Relaxed point defects in La3Sr5Ru4Ta4O24 (P1)

Each is one defect in a periodic cell, named by the atoms that it adds and removes. Nearby atoms may have rearranged, and its site needn't be the most stable one. Unless it was free, the lattice is the bulk crystal's, which may come from another functional.

One O vacancy (La6O47Ru8Sr10Ta8, net moment 1.8 μB), relaxed in r2SCAN:
79
Lattice="0.0044 7.9685 -7.9631 0.003 7.9812 7.9759 8.0116 -7.971 -0.007" pbc="T T T"
Sr 6.114 2.16 -5.973
Sr 2.093 6.069 -5.964
O 7.634 0.178 -5.913
O 3.691 4.125 -5.915
O 5.946 4.329 -4.283
O 0.103 6.049 -4.254
O 1.903 8.281 -4.274
O 4.346 2.021 -4.191
Ru 4.301 -0.011 -3.957
Ta 3.993 4.002 -3.965
Ru 8.001 3.979 -3.991
Ta 0.029 7.988 -3.999
Ru 3.995 7.977 -3.975
O 7.653 1.923 -3.713
O 2.062 3.685 -3.744
O 3.726 5.917 -3.724
O 0.127 7.758 -2.066
Sr 5.896 -2.093 -1.986
O 3.936 0.329 -1.969
Sr 1.893 1.875 -2.007
O 4.332 3.74 -2.033
Sr 1.893 5.849 -1.964
Sr 5.881 5.88 -2
Sr 1.862 9.888 -1.976
O 7.791 -3.715 -1.946
La 5.919 1.895 -1.943
O 7.783 4.236 -1.943
O 3.796 8.303 -1.917
O 7.657 -5.925 -0.306
O 3.725 -1.946 -0.273
O 7.712 2.038 -0.269
O 5.954 7.738 -0.296
O 5.953 -0.267 -0.219
O 1.945 3.683 -0.227
O 3.753 6.039 -0.209
O 1.954 11.679 -0.225
Ta 4 -0.043 -0.001
Ru 7.99 -0.013 0.005
Ta 0.005 3.986 -0.022
Ru 4.005 3.981 0.021
Ta 4.002 7.962 0.003
Ru 7.994 7.984 0.01
Ru 4.015 11.948 0.02
Ta 0.02 11.963 -0.018
O 6.066 -3.677 0.313
O 2.059 0.301 0.271
O 4.264 1.921 0.285
O 6.068 4.251 0.285
O 0.248 5.913 0.306
O 2.06 8.253 0.323
O 4.255 9.901 0.314
O 0.236 13.896 0.299
O 4.23 -0.355 1.943
La 2.211 2.164 1.928
O 0.267 3.622 1.934
La 6.162 6.06 1.922
O 0.25 11.633 1.945
La 6.168 -1.869 1.981
O 7.667 0.169 2.048
Sr 6.12 2.126 2.013
Sr 2.101 6.161 2.033
O 4.335 7.663 1.99
La 2.144 10.088 1.993
O 3.697 4.219 2.058
O 1.886 8.353 3.647
O 4.242 2.066 3.711
O 5.956 4.276 3.67
O 0.235 6.034 3.733
Ta 4.012 4.018 4.002
Ru 7.997 3.994 3.982
Ta 0.012 7.969 4.013
O 2.07 3.757 4.244
O 6.038 -0.232 4.258
O 7.683 1.956 4.268
O 3.87 5.981 4.282
O 4.362 3.735 5.93
O 0.295 7.787 5.937
La 5.911 1.828 5.95
Sr 1.898 5.839 5.958
